Relaxed structures from a DFT study of interstitial H in amorphous Ga-Zn oxide (Ga:Zn = 1:2)

They can include metastable forms and reference structures, such as a clean host or a free molecule. Learned potentials proposed many of the starting structures, and made any amorphous part.

A periodic cell (Ga24HO84Zn48, charge -1), relaxed in HSE06:
157
Lattice="12.6194 0 0 0 12.6194 0 0 0 12.6194" pbc="T T T"
O 3.063 3.255 0.207
O 8.445 12.151 0.226
Ga 9.921 0.586 0.299
Zn 1.989 1.621 0.289
Zn 11.88 10.379 0.345
Zn 3.492 7.562 0.42
Ga 2.488 10.781 0.396
O 1.695 8.592 0.47
O 6.727 9.429 0.497
Zn 4.751 0.477 1.018
O 11.801 3.811 1.002
Zn 7.658 7.707 0.953
O 2.24 6.093 1.144
O 9.455 8.622 1.125
Zn 8.359 10.448 1.078
O 0.491 1.117 1.42
Ga 6.005 3.659 1.444
Ga 5.164 9.73 1.435
Ga 3.082 4.544 1.565
O 11.758 7.14 1.575
Ga 1.041 7.339 1.725
O 4.87 5.056 1.85
O 10.201 1.427 1.908
O 5.407 2.023 2.033
Ga 11.848 2.269 2.004
H 2.912 0.985 2.108
Zn 11.396 5.253 2.231
O 4.47 8.181 2.164
O 11.938 9.884 2.153
O 2.226 10.951 2.232
O 5.157 11.405 2.217
O 7.483 3.823 2.509
Ga 10.752 8.559 2.478
Zn 1.466 0.187 2.745
O 7.38 6.941 2.727
O 8.07 10.347 2.984
Zn 3.8 2.079 3.138
O 2.709 3.636 3.082
O 7.897 0.614 3.225
Zn 5.396 6.409 3.186
Zn 0.91 9.962 3.254
Ga 8.034 5.305 3.43
Zn 6.752 11.774 3.357
O 9.844 5.322 3.45
O 1.48 7.854 3.49
O 0.154 5.391 3.63
Ga 9.596 1.069 3.693
Zn 7.107 2.271 3.672
Zn 8.039 8.513 3.745
Zn 3.749 11.462 3.72
O 11.966 2.663 3.759
Zn 3.489 8.306 3.903
Zn 1.017 3.677 3.967
O 10.054 8.738 4.154
O 10.572 12.261 4.218
Zn 9.445 10.783 4.332
O 3.932 0.637 4.382
Zn 10.608 3.858 4.474
O 1.19 12.422 4.565
O 9.184 2.493 4.836
O 6.773 5.377 4.809
Ga 0.769 6.603 4.826
O 4.441 6.934 4.9
O 6.572 8.728 4.914
O 3.279 9.974 4.856
O 0.336 9.934 5.066
O 6.008 2.219 5.215
O 5.874 11.68 5.154
Zn 12.072 12.226 5.413
Zn 2.274 1.058 5.474
O 1.592 2.848 5.64
Zn 11.374 9.02 5.717
Zn 6.271 7.042 5.776
Ga 5.233 0.686 5.855
O 1.986 5.78 5.923
Ga 6.654 10.224 5.912
Zn 6.198 3.909 6.039
O 12.14 7.277 6.049
Ga 1.874 9.98 6.009
O 8.453 10.591 6
O 11.077 4.034 6.379
Zn 2.777 4.099 6.401
Zn 3.421 6.894 6.609
Zn 12.528 2.723 6.684
Zn 9.3 3.166 6.762
O 11.078 10.651 6.812
O 3.625 0.865 6.89
O 12.076 0.877 6.866
Zn 11.291 5.822 7.046
O 2.162 8.442 7.132
O 4.492 3.793 7.185
O 7.663 4.08 7.315
O 7.227 7.149 7.474
O 6.18 9.904 7.64
Ga 9.392 10.628 7.564
O 1.686 10.961 7.574
O 6.033 0.633 7.768
Zn 10.836 0.604 8.242
Ga 7.935 5.622 8.229
Ga 0.72 7.815 8.203
Zn 2.843 12.334 8.191
Zn 4.354 2.076 8.297
O 9.773 5.83 8.341
O 4.16 6.549 8.328
Zn 12.434 10.902 8.253
Zn 7.836 0.844 8.354
O 0.889 3.152 8.366
O 9.559 2.135 8.454
O 0.077 6.138 8.471
Ga 7.224 8.675 8.546
O 9.233 12.163 8.501
Zn 5.061 4.901 8.698
O 12.097 9.028 8.718
O 9.004 9.204 8.694
Zn 5.72 11.498 8.663
Zn 2.85 9.61 8.786
Ga 0.711 4.661 9.349
Zn 1.069 1.588 9.415
O 3.89 11.083 9.386
O 2.97 1.126 9.549
O 12.427 12.485 9.462
O 6.7 5.49 9.706
O 1.883 8.25 9.785
Zn 10.536 8.594 9.806
O 4.828 3.217 9.936
Zn 3.133 6.742 9.95
Ga 10.417 5.43 10.024
O 6.324 8.425 10.11
Ga 9.219 2.464 10.225
O 2.251 5.028 10.199
O 7.557 1.628 10.295
O 6.632 11.187 10.296
O 11.875 4.419 10.458
O 9.137 4.227 10.603
Zn 3.859 12.53 10.824
Ga 6.038 6.83 10.887
O 10.094 6.98 10.863
Ga 6.002 2.353 11.052
Zn 3.312 3.769 11.053
Zn 0.867 8.929 11.278
Zn 5.769 9.857 11.301
Ga 0.009 12.495 11.307
O 0.625 1.651 11.368
Zn 7.293 12.501 11.398
O 4.32 6.781 11.483
O 11.589 9.083 11.548
O 10.251 1.841 11.584
Zn 7.716 4.846 11.597
O 5.454 0.758 11.763
Zn 11.834 3.069 11.839
O 1.036 10.96 11.833
O 6.523 3.537 12.317
O 7.185 6.488 12.264
O 11.233 12.056 12.377
Zn 10.713 7.645 12.496
O 4.093 9.886 12.51
O 3.093 12.549 12.604

A periodic cell (Ga24HO84Zn48, charge -1), relaxed in r2SCAN:
157
Lattice="12.6194 0 0 0 12.6194 0 0 0 12.6194" pbc="T T T"
Ga 10.031 0.336 0.009
O 2.993 0.083 0.14
O 8.333 12.397 0.178
O 2.988 3.478 0.343
O 1.932 8.654 0.3
Zn 11.506 10.166 0.331
Ga 2.493 10.759 0.329
Zn 1.996 1.807 0.411
Zn 3.629 7.541 0.42
O 6.872 9.478 0.541
O 12.283 6.385 0.764
Zn 7.802 7.704 0.945
Zn 4.746 0.485 0.981
O 11.543 3.539 1.036
O 9.685 7.676 1.233
Zn 8.253 10.756 1.208
O 2.506 6.206 1.334
Ga 6.149 3.584 1.516
Ga 1.015 7.394 1.482
Ga 5.291 9.845 1.473
O 10.108 10.501 1.619
O 10.626 0.787 1.729
Ga 3.271 4.626 1.798
O 5.203 2.08 1.896
O 5.081 5.063 1.896
O 12.262 8.92 1.862
Zn 11.333 5.274 1.969
Ga 11.783 2.153 2.146
O 4.553 8.274 2.133
O 1.844 11.004 2.05
O 0.992 1.743 2.196
O 5.209 11.54 2.222
Ga 10.476 8.847 2.389
H 10.549 0.136 2.479
O 7.55 3.663 2.705
O 7.363 6.969 2.782
Zn 1.676 0.058 2.996
Zn 5.432 6.57 3.082
Zn 0.908 9.711 3.111
O 7.724 10.552 3.105
O 9.874 5.34 3.314
Zn 6.877 12.333 3.263
Ga 8.053 5.303 3.448
O 1.497 7.697 3.397
O 3.054 3.819 3.472
Zn 4.353 2.313 3.593
O 0.08 5.039 3.613
Zn 1.143 3.344 3.665
Zn 7.895 8.632 3.73
O 3.383 0.663 3.812
Zn 7.566 1.939 3.841
Zn 3.42 8.232 3.835
O 11.488 2.515 3.92
Zn 4.123 11.489 3.916
O 9.875 8.989 4.135
Zn 9.254 11.01 4.24
O 10.59 12.359 4.157
Zn 10.972 4.373 4.5
Ga 0.723 6.476 4.639
O 3.211 9.979 4.662
O 4.455 6.899 4.831
O 6.952 5.399 4.949
O 0.226 9.833 4.898
Ga 10.434 1.385 4.988
O 5.779 2.251 5.038
O 6.502 8.811 4.99
O 1.255 12.155 4.951
O 5.659 11.812 5.195
O 8.888 2.254 5.339
Zn 12.033 11.803 5.382
Zn 2.304 1.051 5.465
O 1.524 2.799 5.519
Zn 11.273 8.916 5.579
Zn 2.917 4.19 5.747
O 11.92 7.111 5.703
O 1.938 5.818 5.833
Zn 6.248 7.068 5.766
Ga 1.795 10.263 5.796
Ga 6.604 10.363 5.895
Zn 6.203 3.918 5.978
O 8.364 10.906 6.011
Ga 5.45 0.791 6.133
O 11.063 4.076 6.385
O 11.57 1.077 6.469
Zn 3.341 6.976 6.523
Zn 12.566 2.811 6.659
O 11.075 10.627 6.732
O 3.709 0.975 6.821
Zn 9.257 3.389 6.94
O 4.386 3.876 7.034
Zn 11.253 5.907 7.048
O 2.121 8.563 6.996
O 7.488 4.056 7.439
O 7.219 7.208 7.474
Ga 9.379 10.706 7.528
O 1.676 11.053 7.508
O 6.144 9.97 7.631
O 6.248 0.582 7.77
Zn 2.865 12.42 8.122
Ga 7.846 5.663 8.229
O 4.203 6.648 8.203
Ga 0.799 7.904 8.183
Zn 12.438 10.897 8.219
Zn 10.905 0.747 8.285
Zn 3.867 2.456 8.308
O 9.714 5.648 8.289
Zn 7.998 0.911 8.355
O 0.83 3.159 8.358
O 0.079 6.226 8.382
O 9.619 2.247 8.546
Ga 7.189 8.741 8.538
O 9.376 12.209 8.542
Zn 5.024 4.963 8.608
O 12.082 9.051 8.633
O 8.996 9.249 8.625
Zn 2.886 9.724 8.645
Zn 5.749 11.536 8.729
Ga 0.694 4.739 9.29
O 3.891 11.21 9.345
O 12.494 12.614 9.278
O 2.901 1.197 9.488
Zn 1.065 1.769 9.592
O 6.675 5.513 9.722
O 1.954 8.347 9.684
Zn 3.154 6.83 9.801
Zn 10.538 8.616 9.765
O 4.674 3.437 9.974
Ga 10.372 5.406 10.012
O 2.238 5.137 10.098
O 6.242 8.463 10.102
O 7.468 1.749 10.242
Ga 9.152 2.519 10.307
O 6.785 11.189 10.274
O 11.87 4.405 10.412
O 10.031 7.006 10.736
O 9.173 4.252 10.816
Ga 5.992 6.847 10.866
Zn 3.691 12.587 10.868
Ga 5.876 2.476 10.992
Ga 0.192 12.376 11.131
Zn 0.936 9.009 11.213
Zn 7.181 0.03 11.336
Zn 3.422 4.378 11.353
O 4.254 6.55 11.431
Zn 5.918 9.926 11.358
O 1.405 10.999 11.4
O 0.63 1.58 11.53
O 10.299 1.75 11.488
O 11.661 8.976 11.458
O 5.332 0.83 11.65
Zn 7.678 4.928 11.662
Zn 11.779 3.064 11.824
O 11.372 11.86 12.067
O 6.553 3.523 12.338
O 7.038 6.537 12.321
Zn 10.957 7.343 12.389
O 4.253 10.11 12.527

A periodic cell (Ga24HO84Zn48, charge -1), relaxed in HSE06:
157
Lattice="12.6194 0 0 0 12.6194 0 0 0 12.6194" pbc="T T T"
Ga 10.025 0.349 0.017
O 2.994 0.091 0.136
O 8.334 12.397 0.176
O 2.98 3.48 0.345
O 1.932 8.644 0.308
Zn 11.512 10.19 0.335
Ga 2.496 10.772 0.331
Zn 1.986 1.81 0.411
Zn 3.623 7.526 0.428
O 6.866 9.477 0.54
O 12.275 6.394 0.777
Zn 7.794 7.693 0.936
Zn 4.746 0.481 0.98
O 11.547 3.528 1.04
O 9.675 7.709 1.228
Zn 8.262 10.748 1.196
O 2.501 6.194 1.339
Ga 6.144 3.582 1.516
Ga 1.016 7.389 1.481
Ga 5.285 9.841 1.464
O 10.115 10.516 1.621
O 10.62 0.79 1.736
Ga 3.271 4.617 1.801
O 5.196 2.084 1.888
O 5.077 5.055 1.907
O 12.26 8.924 1.863
Zn 11.343 5.259 1.969
O 1.835 11.009 2.042
O 4.559 8.273 2.131
O 0.983 1.734 2.197
Ga 11.782 2.146 2.151
O 5.203 11.526 2.219
Ga 10.479 8.864 2.381
H 10.537 0.142 2.482
O 7.553 3.671 2.686
O 7.368 6.968 2.775
Zn 1.674 0.052 3.003
Zn 5.442 6.554 3.102
Zn 0.913 9.704 3.105
O 7.732 10.547 3.093
Zn 6.883 12.329 3.242
O 9.87 5.332 3.309
Ga 8.054 5.303 3.436
O 1.493 7.689 3.391
O 3.051 3.806 3.467
Zn 4.357 2.299 3.59
O 0.083 5.033 3.616
Zn 1.144 3.338 3.675
Zn 7.901 8.632 3.726
O 3.38 0.655 3.816
Zn 7.584 1.943 3.827
Zn 3.422 8.234 3.827
O 11.492 2.514 3.919
Zn 4.135 11.486 3.925
O 9.883 8.992 4.123
Zn 9.255 11.011 4.234
O 10.591 12.365 4.157
Zn 10.974 4.371 4.496
Ga 0.722 6.471 4.634
O 3.193 9.98 4.652
O 4.459 6.92 4.842
O 6.929 5.4 4.917
O 0.229 9.838 4.893
Ga 10.442 1.386 4.987
O 5.774 2.244 5.045
O 6.528 8.81 5.001
O 1.25 12.157 4.957
O 5.653 11.797 5.214
O 8.902 2.256 5.33
Zn 12.027 11.8 5.377
Zn 2.31 1.047 5.467
O 1.524 2.793 5.53
Zn 11.281 8.908 5.559
O 11.916 7.1 5.688
Zn 2.907 4.187 5.757
O 1.945 5.822 5.818
Zn 6.261 7.071 5.766
Ga 1.79 10.267 5.792
Ga 6.618 10.362 5.897
Zn 6.205 3.914 5.969
O 8.375 10.902 6.008
Ga 5.457 0.782 6.132
O 11.058 4.088 6.381
O 11.563 1.085 6.473
Zn 3.333 6.983 6.529
Zn 12.559 2.82 6.663
O 11.083 10.623 6.736
O 3.717 0.966 6.82
Zn 9.262 3.381 6.936
O 4.387 3.874 7.037
O 2.111 8.565 7.005
Zn 11.259 5.91 7.055
O 7.499 4.072 7.417
O 7.224 7.202 7.48
Ga 9.387 10.702 7.522
O 1.683 11.052 7.501
O 6.163 9.965 7.629
O 6.249 0.572 7.768
Zn 2.881 12.412 8.12
Ga 7.852 5.661 8.229
O 4.186 6.642 8.213
Ga 0.801 7.911 8.2
Zn 12.449 10.894 8.217
Zn 10.896 0.742 8.283
Zn 3.886 2.442 8.306
O 9.714 5.662 8.301
Zn 7.995 0.903 8.363
O 0.794 3.164 8.377
O 0.094 6.229 8.377
O 9.607 2.241 8.55
Ga 7.2 8.736 8.535
O 9.374 12.202 8.53
Zn 5.018 4.963 8.605
O 12.087 9.054 8.647
O 8.998 9.254 8.622
Zn 2.884 9.721 8.641
Zn 5.757 11.52 8.731
Ga 0.683 4.745 9.301
O 3.893 11.207 9.341
O 12.489 12.612 9.285
O 2.897 1.194 9.48
Zn 1.065 1.76 9.585
O 6.671 5.511 9.71
O 1.955 8.352 9.691
Zn 3.142 6.824 9.814
Zn 10.539 8.627 9.777
O 4.674 3.428 9.978
Ga 10.366 5.416 10.02
O 2.223 5.135 10.113
O 6.254 8.457 10.095
O 7.466 1.757 10.247
Ga 9.148 2.524 10.305
O 6.78 11.195 10.285
O 11.863 4.424 10.424
O 10.048 7.013 10.742
O 9.167 4.255 10.806
Ga 5.993 6.843 10.852
Zn 3.694 12.596 10.866
Ga 5.875 2.476 10.996
Ga 0.184 12.383 11.135
Zn 0.941 9.013 11.227
Zn 7.181 0.037 11.337
Zn 3.416 4.371 11.351
O 4.263 6.557 11.428
Zn 5.933 9.913 11.359
O 1.391 11.007 11.423
O 0.625 1.582 11.525
O 10.282 1.763 11.497
O 11.664 8.993 11.47
O 5.334 0.834 11.648
Zn 7.67 4.917 11.661
Zn 11.77 3.069 11.824
O 11.366 11.883 12.071
O 6.543 3.524 12.339
O 7.047 6.539 12.296
Zn 10.958 7.366 12.4
O 4.247 10.12 12.528

A periodic cell (Ga24O84Zn48), relaxed in r2SCAN:
156
Lattice="12.6194 0 0 0 12.6194 0 0 0 12.6194" pbc="T T T"
O 2.972 0.049 0.135
O 8.307 12.346 0.101
Ga 9.964 0.47 0.178
O 1.917 8.631 0.313
Ga 2.476 10.723 0.334
Zn 1.903 1.774 0.413
O 3.099 3.336 0.382
Zn 3.585 7.468 0.372
Zn 11.437 10.213 0.373
O 6.849 9.435 0.525
O 12.303 6.395 0.729
Zn 4.706 0.516 0.918
Zn 7.829 7.688 0.884
O 11.62 3.567 1.016
Zn 8.228 10.749 1.132
O 9.696 7.509 1.228
O 2.492 6.133 1.314
Ga 5.222 9.704 1.377
Ga 6.171 3.485 1.498
Ga 1.018 7.373 1.488
O 10.007 10.334 1.63
O 10.111 1.116 1.838
Ga 3.25 4.567 1.798
Zn 11.359 5.265 1.933
O 12.259 8.908 1.885
O 5.571 1.815 2.045
O 5.08 4.914 1.961
O 0.819 1.683 2.117
Ga 11.554 2.106 2.103
O 4.518 8.167 2.109
O 5.004 11.399 2.13
O 1.978 10.953 2.153
Ga 10.472 8.708 2.367
O 7.633 3.756 2.606
O 7.348 7.035 2.75
Zn 1.436 0.085 2.975
Zn 5.444 6.483 3.077
Zn 0.877 9.679 3.147
O 7.769 10.682 3.076
O 9.912 5.365 3.327
O 3.014 3.694 3.433
Ga 8.105 5.426 3.382
O 1.504 7.662 3.386
Zn 6.373 11.867 3.372
Zn 4.344 2.238 3.507
Zn 1.036 3.239 3.611
O 0.095 5.023 3.578
Zn 3.605 11.349 3.61
O 3.32 0.634 3.673
Zn 7.908 8.685 3.736
Zn 3.422 8.145 3.833
O 11.529 2.532 3.924
Zn 7.657 2.539 4.063
O 9.86 8.931 4.111
Zn 9.375 11.011 4.119
O 10.714 12.281 4.272
Zn 11.016 4.386 4.502
Ga 0.71 6.445 4.622
O 3.228 9.871 4.729
O 6.923 5.379 4.843
O 4.464 6.832 4.841
O 6.454 8.847 4.917
O 1.254 12.121 4.879
Ga 10.551 1.326 4.965
O 5.87 2.22 4.956
O 0.256 9.747 4.954
O 5.714 11.851 5.162
Zn 2.301 1.006 5.387
O 8.937 2.109 5.358
O 1.508 2.748 5.475
Zn 12.102 11.726 5.488
Zn 2.878 4.143 5.638
Zn 11.25 8.87 5.579
Zn 6.245 7.089 5.718
O 11.892 7.059 5.675
O 1.939 5.785 5.796
Ga 1.817 10.046 5.891
Ga 6.629 10.359 5.894
O 8.402 10.842 5.932
Zn 6.106 3.985 5.975
Ga 5.454 0.807 6.118
O 11.074 4.045 6.384
O 11.619 1.072 6.518
Zn 3.338 6.887 6.545
O 3.705 0.963 6.747
Zn 12.6 2.796 6.676
O 11.099 10.543 6.779
Zn 9.29 3.368 6.942
O 4.358 3.852 6.966
Zn 11.253 5.88 7.052
O 2.124 8.479 7.064
O 7.498 4.051 7.333
O 7.191 7.187 7.427
Ga 9.375 10.672 7.483
O 1.665 10.999 7.512
O 6.136 9.954 7.603
O 6.237 0.558 7.744
Zn 2.882 12.376 8.05
Ga 7.828 5.638 8.185
O 4.153 6.575 8.24
Zn 10.884 0.708 8.292
Zn 7.99 0.886 8.32
Zn 3.743 2.463 8.254
O 0.952 3.129 8.338
O 9.691 5.613 8.265
Ga 0.795 7.849 8.259
Zn 12.433 10.853 8.285
O 0.095 6.165 8.375
O 9.587 2.213 8.518
Ga 7.178 8.716 8.514
O 9.35 12.171 8.497
Zn 4.994 4.912 8.617
O 8.979 9.217 8.592
O 12.097 9.008 8.705
Zn 2.856 9.697 8.745
Zn 5.73 11.52 8.704
Ga 0.692 4.678 9.302
O 3.879 11.194 9.337
O 2.871 1.146 9.421
O 12.43 12.552 9.352
Zn 1.023 1.691 9.562
O 6.667 5.466 9.68
Zn 3.117 6.769 9.847
O 1.94 8.31 9.755
Zn 10.496 8.612 9.763
O 4.624 3.397 9.934
Ga 10.349 5.363 9.991
O 6.233 8.417 10.072
O 7.444 1.734 10.204
O 2.174 5.107 10.209
O 6.767 11.148 10.234
Ga 9.145 2.482 10.288
O 11.823 4.311 10.338
O 10.06 6.975 10.708
O 9.145 4.217 10.804
Ga 5.991 6.799 10.836
Zn 3.639 12.582 10.84
Ga 5.849 2.442 10.933
Zn 0.863 9.005 11.247
Ga 0.113 12.384 11.22
Zn 7.177 0.003 11.272
Zn 5.877 9.897 11.301
O 10.308 1.681 11.411
Zn 3.395 4.28 11.371
O 4.268 6.489 11.428
O 0.632 1.586 11.495
O 11.581 9.041 11.484
O 1.336 10.985 11.456
O 5.298 0.807 11.611
Zn 7.66 4.874 11.668
Zn 11.739 3.031 11.82
O 6.485 3.482 12.314
O 7.03 6.496 12.301
Zn 10.97 7.334 12.356
O 4.206 10.019 12.447
O 11.455 12.029 12.428
